Relaxed structures from a DFT study of gaseous HSO2; name: hydridodioxosulfur

They can include metastable forms and fragments. An ion may have rearranged or come apart. Learned potentials proposed many of the starting structures.

The neutral form of S(O)2H (1 H, 2 O and 1 S atoms, doublet), relaxed in ωB97X-D3(BJ):
4
pbc="F F F"
S 0.178 -0.254 -0.078
O -1.16 -0.802 -0.035
O 0.856 0.268 1.089
H 0.126 0.787 -0.975

The cation of S(O)2H (1 H, 2 O and 1 S atoms, charge +1, singlet), relaxed in ωB97X-D3(BJ):
4
pbc="F F F"
S -0.231 -0.566 -0.458
O -1.249 -1.147 0.308
O 0.375 0.615 0.3
H 1.104 1.098 -0.15

The anion of S(O)2H (1 H, 2 O and 1 S atoms, charge -1, singlet), relaxed in ωB97X-D3(BJ):
4
pbc="F F F"
S -0.254 0.309 0.195
O -1.049 -0.919 -0.135
O 0.977 0.027 1.004
H 0.326 0.583 -1.063
